Relaxed structures: R-3 BaSnF6(01-12) on F-43m CdS(110)

2 cells of BaSnF6(01-12) on 3 of CdS(110), with [2-1-10] along [1-1-2]; the film is strained by +4.0% and −1.9% in the plane and −0.9% along its normal. The learned potential PET-MAD placed the film on the substrate, for up to three pairs of terminations. DFT then relaxed up to 6 Å on each side of the interface, with the rest of the substrate held and the rest of the film rigid, and the same atoms of each slab alone.

The strained slab of R-3 BaSnF6(01-12) alone (12 Ba, 72 F and 12 Sn atoms), relaxed in r2SCAN+rVV10:
96
Lattice="4.1451 5.862 0 -8.2902 5.862 0 0 0 33.6" pbc="T T F"
F -2.712 4.679 7.156
F -6.859 7.61 7.157
F -0.059 5.273 8.144
F -4.204 8.205 8.145
F -1.42 2.579 8.441
F -5.566 5.51 8.44
Sn -1.752 4.49 8.8
Sn -5.898 7.421 8.801
Ba 2.428 5.917 9.087
Ba -1.717 8.849 9.087
F 1.791 3.378 9.434
F -2.354 6.31 9.434
F 0.696 1.011 9.766
F -3.448 3.941 9.766
F 0.115 7.175 10.269
F -4.031 10.104 10.269
F -0.953 4.362 10.615
F -5.097 7.294 10.615
F -1.624 1.798 11.268
F -5.768 4.727 11.268
F 1.495 5.269 11.596
F -2.65 8.199 11.596
Ba 0.848 2.65 12.013
Ba -3.297 5.58 12.013
Sn 0.839 7.07 12.106
Sn -3.306 10.001 12.106
F -4.004 2.993 12.575
F -8.148 5.924 12.575
F -0.838 6.422 12.909
F -4.983 9.353 12.91
F -1.513 3.801 13.427
F -5.658 6.732 13.427
F 1.615 7.005 13.901
F -2.53 9.936 13.901
F 0.941 4.401 14.366
F -3.204 7.332 14.366
F -0.053 1.96 14.728
F -4.198 4.891 14.728
Sn -0.724 3.753 15.234
Ba 3.419 5.221 15.232
Sn -4.869 6.684 15.234
Ba -0.726 8.152 15.232
F -1.396 5.546 15.737
F -5.541 8.477 15.737
F -2.389 3.107 16.099
F -6.534 6.039 16.099
F 1.079 6.366 16.567
F -3.066 9.297 16.567
F 0.061 3.707 17.042
F -4.084 6.638 17.042
F -0.613 1.103 17.506
F -4.758 4.034 17.506
F 2.538 4.524 17.868
F -1.606 7.455 17.868
Ba -2.28 4.854 18.372
Sn 1.868 6.317 18.374
Ba -6.425 7.785 18.372
Sn -2.277 9.248 18.374
F -2.95 2.248 18.878
F -7.095 5.179 18.878
F 0.202 5.672 19.24
F -3.943 8.603 19.24
F -0.475 3.068 19.708
F -4.62 5.999 19.708
F 2.652 6.271 20.183
F -1.493 9.202 20.183
F 1.978 3.667 20.647
F -2.167 6.598 20.647
F -3.13 4.157 21.029
F -7.275 7.088 21.029
Sn 0.318 3.017 21.495
Sn -3.827 5.948 21.495
Ba 0.298 7.44 21.593
Ba -3.848 10.371 21.593
F -0.337 4.822 22.004
F -4.482 7.753 22.004
F -1.359 2.423 22.342
F -5.504 5.354 22.342
F 2.106 5.72 23.018
F -2.039 8.651 23.018
F 1.06 2.918 23.325
F -3.086 5.849 23.325
F -3.682 3.215 23.85
F -7.827 6.146 23.85
F -0.631 6.705 24.202
F -4.776 9.636 24.202
Ba -1.273 4.172 24.535
Ba -5.418 7.103 24.535
Sn 2.917 5.599 24.832
Sn -1.228 8.53 24.832
F -1.538 1.658 25.19
F -5.683 4.589 25.19
F 1.223 4.81 25.495
F -2.922 7.741 25.495
F -0.245 8.353 26.471
F -4.39 11.284 26.471
